Relaxed point defects in BaAu2GeSe4 (I222)

Each is one defect in a periodic cell, named by the atoms that it adds and removes. Nearby atoms may have rearranged, and its site needn't be the most stable one. Unless it was free, the lattice is the bulk crystal's, which may come from another functional.

One interstitial H atom (Au12Ba6Ge6HSe24, charge +1), relaxed in r2SCAN+rVV10:
49
Lattice="0 7.9363 8.2952 10.0279 3.9681 4.1476 -3.3426 11.9044 -4.1476" pbc="T T T"
Au -0.041 12.094 -1.556
Se -1.945 10.554 -1.385
Se 2.019 13.456 -1.338
Ba -0.061 7.916 0.019
Ge 3.441 11.964 -0.035
Ba -0.15 15.867 0.079
Se 2.062 10.515 1.243
Se 1.953 2.562 1.368
Au -0.062 3.979 1.438
Au 0.055 11.899 1.36
Au 6.705 11.937 1.449
Se -1.989 13.277 1.426
Se 4.696 13.352 1.411
Se 4.688 5.258 1.501
Au 3.307 7.919 2.63
Se 8.056 6.589 2.738
Se 5.288 9.36 2.715
Au 3.34 15.945 2.683
Se 1.312 6.515 2.764
Se -1.353 9.392 2.793
Se 1.358 14.508 2.809
Se 5.365 17.32 2.753
Se -1.249 17.383 2.838
Ge -0.005 7.946 4.14
Ge 6.656 7.963 4.095
Ba 3.29 11.911 4.138
Ge 6.696 15.893 4.139
Ba 3.232 19.74 4.081
Ba 10.009 3.983 4.158
Ge 0.031 15.905 4.209
Se 5.325 6.505 5.422
Se 1.309 9.336 5.545
Se 7.944 9.35 5.536
Se -1.343 14.466 5.52
Se 5.353 14.462 5.486
Au 3.333 7.939 5.559
Au 3.371 15.907 5.627
Se 1.338 17.289 5.64
Au 0.017 11.991 6.813
Au 6.665 11.956 6.778
Se 4.771 18.54 6.836
Au 6.78 19.955 6.81
Se 4.687 10.522 6.939
Se 2.04 13.368 6.939
Ge 3.318 11.908 8.321
Ba 6.608 15.914 8.288
H 7.305 12.66 9.141
Se 8.749 10.345 9.633
Au 6.557 11.483 9.88

One interstitial H atom (Au12Ba6Ge6HSe24, charge -1), loosely relaxed in r2SCAN+rVV10:
49
Lattice="0 7.9363 8.2952 10.0279 3.9681 4.1476 -3.3426 11.9044 -4.1476" pbc="T T T"
Ba -3.337 11.903 -4.143
Se -1.989 10.555 -1.354
Au -0.012 11.996 -1.408
Se 2.027 13.343 -1.319
Ba 0.037 7.918 0.021
Ba 0 15.867 -0.003
Ge 3.336 11.914 0.082
Se 4.654 5.374 1.338
Se 2.073 2.517 1.356
Se -2.037 13.309 1.423
Se 4.694 13.33 1.425
Au 0.043 3.879 1.465
Se 2.006 10.509 1.462
Au -0.046 11.868 1.524
Au 6.684 11.883 1.585
Se 5.31 9.222 2.732
Au 3.305 15.937 2.7
Se -1.352 17.279 2.738
Se 1.277 6.466 2.837
Au 3.282 7.854 2.755
Se 1.351 14.468 2.813
Se 5.338 17.294 2.779
Se 8.033 6.512 2.853
H 6.381 11.685 3.965
Ge -0.039 15.868 4.144
Ge -0.079 7.9 4.173
Ge 6.656 7.899 4.217
Ba 3.554 11.843 4.201
Ge 6.646 15.873 4.191
Ba 3.259 19.803 4.215
Au 7.046 12.083 5.408
Se 1.215 9.382 5.525
Se -1.336 14.434 5.537
Se 5.233 6.557 5.574
Se 8.028 9.223 5.643
Se 5.248 14.563 5.621
Au 3.259 15.996 5.644
Se 1.206 17.331 5.555
Au 3.367 8.198 5.71
Au -0.003 11.915 6.848
Se 4.846 10.511 6.945
Se 2.044 13.263 6.859
Au 6.665 19.854 6.89
Se 8.625 13.284 6.956
Se 4.673 18.437 7.009
Ge 3.408 11.837 8.226
Ba 6.734 15.83 8.338
Se 8.615 10.46 9.692
Au 6.651 11.91 9.731

One interstitial H atom (Au12Ba6Ge6HSe24, atomic moments summing to 0.6 μB), loosely relaxed in r2SCAN+rVV10:
49
Lattice="0 7.9363 8.2952 10.0279 3.9681 4.1476 -3.3426 11.9044 -4.1476" pbc="T T T"
Au -0.07 11.805 -1.542
Se 1.929 13.198 -1.479
Se -2.086 10.447 -1.401
Ba -0.02 7.927 -0.012
Ge 3.294 11.864 -0.044
Ba 0.144 15.832 -0.023
Ba 6.5 15.806 -0.03
Se 1.968 10.456 1.349
Se 1.958 2.573 1.395
Se 4.669 5.405 1.384
Au -0.028 11.88 1.414
Au 6.638 11.929 1.398
Se -2.015 13.318 1.352
Se 4.575 13.272 1.381
Au -0.021 4.022 1.459
Au 3.337 15.894 2.649
Se 8.109 6.645 2.738
Au 3.392 7.985 2.653
Se 5.384 9.402 2.729
Se -1.303 17.286 2.695
Se 5.343 17.294 2.739
Se 1.415 6.546 2.758
Se -1.324 9.348 2.814
Se 1.367 14.439 2.798
H 6.758 3.951 3.374
Ge 0.06 7.924 4.143
Ge 6.714 7.991 4.123
Ge -0.004 15.877 4.118
Ge 6.673 15.873 4.134
Ba 3.352 19.773 4.122
Ba 3.322 11.838 4.171
Se 5.379 6.553 5.476
Se 5.364 14.437 5.509
Se -1.371 14.494 5.489
Se 1.336 17.254 5.522
Au 3.372 7.961 5.596
Se 1.323 9.317 5.6
Se 7.993 9.397 5.552
Au 3.364 15.866 5.589
Au 0.034 12.064 6.79
Au 6.685 19.89 6.78
Se 2.08 13.371 6.902
Se 4.712 18.431 6.908
Se 4.71 10.499 7.027
Au 6.687 11.937 7.133
Ge 3.311 11.913 8.337
Ba 6.688 15.895 8.268
Se 8.738 10.408 9.578
Au 6.726 11.894 9.967

Cs in place of one Ba atom (Au12Ba5CsGe6Se24, charge -1), relaxed in r2SCAN+rVV10:
48
Lattice="0 7.9363 8.2952 10.0279 3.9681 4.1476 -3.3426 11.9044 -4.1476" pbc="T T T"
Au -0.029 11.919 -1.375
Se 2.013 13.284 -1.364
Se -2.001 10.478 -1.178
Ba -0.032 7.877 -0.049
Ba 0.095 15.833 -0.007
Cs 6.651 15.822 -0.003
Ge 3.335 11.888 0.068
Se 2.025 2.597 1.436
Se 4.78 5.34 1.403
Se 1.969 10.449 1.384
Au 6.723 11.925 1.435
Au -0.02 3.962 1.461
Se 4.646 13.247 1.498
Se -1.985 13.343 1.504
Au 0.014 11.921 1.556
Au 3.383 7.954 2.563
Se -1.391 9.3 2.635
Se 1.411 6.504 2.659
Se 8.037 6.574 2.715
Se 5.359 9.393 2.736
Se -1.291 17.237 2.654
Se 1.49 14.495 2.789
Au 3.416 16.009 2.752
Se 5.412 17.398 2.935
Ge 0.002 7.904 3.995
Ge 6.692 7.951 4.097
Ge 0.021 15.867 4.081
Ba 3.297 19.8 4.15
Ba 3.3 11.832 4.186
Ge 6.69 15.905 4.277
Se 1.289 9.344 5.363
Se -1.317 14.452 5.447
Se 5.331 6.548 5.467
Au 3.296 7.935 5.49
Se 7.986 9.323 5.535
Se 1.24 17.314 5.532
Se 5.277 14.505 5.603
Au 3.275 15.939 5.68
Au 6.601 11.901 6.728
Au 0.023 11.937 6.82
Au 6.661 19.897 6.805
Se 2.041 13.318 6.923
Se 4.631 10.458 6.96
Se 4.685 18.455 6.962
Ba 6.662 15.885 8.309
Ge 3.357 11.916 8.352
Se 8.729 10.374 9.439
Au 6.749 11.798 9.654
